Relaxed structures from a DFT study of interstitial O in GaN (P63mc)

They can include metastable forms, forms that only their symmetry keeps from distorting, and reference structures, such as a clean host or a free molecule. Many lattices were held, and may come from another functional. Learned potentials proposed many of the starting structures, and made any amorphous part.

A supercell with the defect (78 Ga, 78 N and 1 O atoms, charge -2), relaxed in r2SCAN:
157
Lattice="11.1438 -2.7574 5.1846 -1.592 -8.2721 10.3692 6.3679 -5.5148 -10.3692" pbc="T T T"
N 7.963 -6.434 -8.416
Ga 6.37 -7.361 -7.802
N 6.365 -7.356 -5.833
N 9.537 -7.361 -5.827
N 12.694 -7.35 -5.821
N 4.775 -4.597 -5.834
Ga 6.37 -9.193 -5.187
Ga 9.55 -9.196 -5.174
Ga 4.779 -6.432 -5.193
Ga 7.95 -6.436 -5.2
Ga 11.12 -6.442 -5.182
N 6.388 -9.168 -3.234
N 9.551 -9.193 -3.221
N 12.733 -9.186 -3.227
N 15.92 -9.195 -3.233
N 4.783 -6.435 -3.236
N 7.962 -6.434 -3.245
N 11.13 -6.437 -3.233
N 3.201 -3.699 -3.235
N 6.367 -3.673 -3.245
Ga 4.779 -10.082 -2.615
Ga 7.952 -10.13 -2.583
Ga 11.145 -10.109 -2.586
Ga 14.334 -10.101 -2.599
Ga 9.544 -7.353 -2.586
Ga 12.714 -7.35 -2.568
Ga 15.91 -7.353 -2.62
Ga 6.374 -7.348 -2.594
Ga 4.782 -4.6 -2.595
Ga 7.953 -4.598 -2.616
N 4.782 -10.125 -0.654
N 7.933 -4.61 -0.68
N 11.145 -4.588 -0.669
N 7.992 -10.078 -0.627
N 11.155 -10.104 -0.63
N 14.325 -10.101 -0.64
N 3.194 -7.367 -0.64
N 6.365 -7.36 -0.639
N 9.56 -7.331 -0.634
N 12.725 -7.343 -0.62
N 4.771 -4.598 -0.64
N 3.185 -1.836 -0.647
N 6.516 -12.787 -0.513
Ga 4.777 -12.01 -0.044
Ga 11.174 -11.949 0.009
Ga 14.335 -11.942 0.004
Ga 6.368 -9.21 -0.006
Ga 9.57 -9.165 0.009
Ga 12.741 -9.179 0.011
Ga 4.776 -6.437 0.001
Ga 7.953 -6.433 0.001
Ga 11.144 -6.4 0.033
Ga 14.332 -6.429 -0.005
Ga 3.174 -3.67 -0.003
Ga 6.365 -3.679 -0.001
Ga 9.531 -3.688 -0.034
Ga 1.55 -0.891 -0.04
Ga 8.044 -11.904 0.058
N 9.442 -3.737 1.85
N 3.189 -9.195 1.943
N 9.556 -14.706 1.958
N 4.775 -11.954 1.951
N 8 -11.927 2.01
N 11.16 -11.946 1.962
N 14.316 -11.918 1.954
N 6.366 -9.201 1.952
N 9.563 -9.175 1.961
N 12.734 -9.174 1.961
N 7.94 -6.459 1.952
N 1.599 -6.445 1.951
N 4.768 -6.438 1.956
N 11.143 -6.398 1.975
N 3.171 -3.681 1.956
N 6.332 -3.679 1.95
Ga 6.377 -12.864 2.566
Ga 9.573 -12.871 2.607
Ga 12.751 -12.886 2.599
Ga 4.775 -10.127 2.582
Ga 7.971 -10.092 2.604
Ga 11.149 -10.105 2.594
Ga 14.324 -10.095 2.592
Ga 3.182 -7.364 2.598
Ga 6.358 -7.365 2.59
Ga 9.564 -7.325 2.599
Ga 12.725 -7.325 2.597
Ga 1.595 -4.614 2.615
Ga 4.76 -4.595 2.595
Ga 7.933 -4.605 2.57
Ga 11.145 -4.478 2.642
Ga 3.178 -1.835 2.583
Ga 6.386 -1.837 2.592
N 6.365 -12.869 4.535
N 1.62 -10.113 4.522
N 4.781 -10.107 4.539
N 11.139 -10.103 4.547
N 6.363 -7.349 4.545
N 7.964 -4.588 4.532
N 9.552 -12.872 4.558
N 12.714 -12.842 4.553
N 7.953 -10.11 4.553
N 3.181 -7.353 4.551
N 9.536 -7.379 4.553
N 12.751 -7.389 4.551
N 1.598 -4.61 4.564
N 4.775 -4.596 4.552
N 14.184 -15.545 4.669
N 11.148 -4.755 4.668
Ga 9.6 -3.651 5.143
Ga 12.655 -14.669 5.236
Ga 7.952 -11.953 5.171
Ga 14.337 -11.972 5.173
Ga 4.772 -11.949 5.169
Ga 11.135 -11.935 5.187
Ga 3.19 -9.191 5.192
Ga 6.365 -9.185 5.184
Ga 9.542 -9.198 5.187
Ga 12.751 -9.211 5.184
Ga 1.576 -6.451 5.219
Ga 11.149 -6.519 5.237
Ga 4.771 -6.434 5.192
Ga 7.964 -6.42 5.175
Ga 6.379 -3.672 5.182
N 7.955 -11.949 7.121
N 11.141 -11.945 7.133
N 3.221 -9.189 7.142
N 6.373 -9.187 7.133
N 9.55 -9.191 7.133
N 4.774 -6.433 7.146
N 7.952 -6.428 7.13
N 12.695 -14.695 7.184
N 11.149 -6.473 7.184
N 1.573 -6.449 7.162
Ga 9.547 -12.868 7.765
Ga 12.739 -12.861 7.776
Ga 1.62 -10.122 7.759
Ga 4.79 -10.11 7.784
Ga 7.959 -10.111 7.766
Ga 11.144 -10.107 7.77
Ga -0.094 -7.407 7.828
Ga 3.167 -7.351 7.791
Ga 6.368 -7.352 7.781
Ga 9.541 -7.349 7.775
N 4.785 -10.11 9.737
N 7.96 -10.112 9.7
N 11.145 -10.106 9.705
N 6.387 -7.358 9.733
N 3.23 -7.347 9.744
N 9.55 -7.325 9.705
Ga 11.161 -11.954 10.34
Ga 9.549 -9.17 10.339
Ga 3.18 -9.189 10.371
Ga 6.388 -9.202 10.394
N 11.255 -12.009 12.224
N 9.552 -9.066 12.221
N 6.39 -9.203 12.338
Ga 8.055 -10.162 13.01
O 9.552 -11.023 13.779
